Relaxed crystal structures

PrTl7 (Fm-3m), no spin, relaxed in r2SCAN:
{"group": "Fm-3m", "cell": {"a": 9.757}, "sites": [["Pr", "4a", 0, 0, 0], ["Tl", "4b", 0.5, 0.5, 0.5], ["Tl", "24d", 0, 0.25, 0.25]]}

Mn3Pd7 (I4/mmm), relaxed in r2SCAN:
{"group": "I4/mmm", "cell": {"a": 3.919, "c": 38.594}, "sites": [["Mn", "2a", 0, 0, 0], ["Mn", "2b", 0, 0, 0.5], ["Mn", "4e", 0, 0, 0.0988], ["Mn", "4e", 0, 0, 0.1995], ["Pd", "4e", 0, 0, 0.3004], ["Pd", "4e", 0, 0, 0.4014], ["Pd", "8g", 0, 0.5, 0.0474], ["Pd", "8g", 0, 0.5, 0.1491], ["Pd", "4d", 0, 0.5, 0.25]]}

Pd7Ag3 (C2/m), no spin, relaxed in r2SCAN:
{"group": "C2/m", "cell": {"a": 14.386, "b": 3.91, "c": 5.626, "beta": 100.65}, "sites": [["Ag", "2a", 0, 0, 0], ["Ag", "4i", 0.1994, 0, 0.5987], ["Pd", "2c", 0, 0, 0.5], ["Pd", "4i", 0.1993, 0, 0.0947], ["Pd", "4i", 0.4007, 0, 0.7041], ["Pd", "4i", 0.4002, 0, 0.2033]]}

Mg2Fe2O5 (Cmcm), relaxed in r2SCAN:
{"group": "Cmcm", "cell": {"a": 2.867, "b": 9.681, "c": 12.593}, "sites": [["Mg", "4a", 0, 0, 0], ["Mg", "4c", 0, 0.4918, 0.25], ["Fe", "8f", 0, 0.2604, 0.6163], ["O", "4c", 0, 0.8369, 0.25], ["O", "8f", 0, 0.0983, 0.1446], ["O", "8f", 0, 0.3578, 0.0468]]}

Fe4O5 (Cmcm), relaxed in PBE0:
{"group": "Cmcm", "cell": {"a": 2.861, "b": 9.868, "c": 12.595}, "sites": [["Fe", "4a", 0, 0, 0], ["Fe", "4c", 0, 0.4975, 0.25], ["Fe", "8f", 0, 0.2604, 0.6181], ["O", "4c", 0, 0.8384, 0.25], ["O", "8f", 0, 0.0931, 0.142], ["O", "8f", 0, 0.3568, 0.046]]}
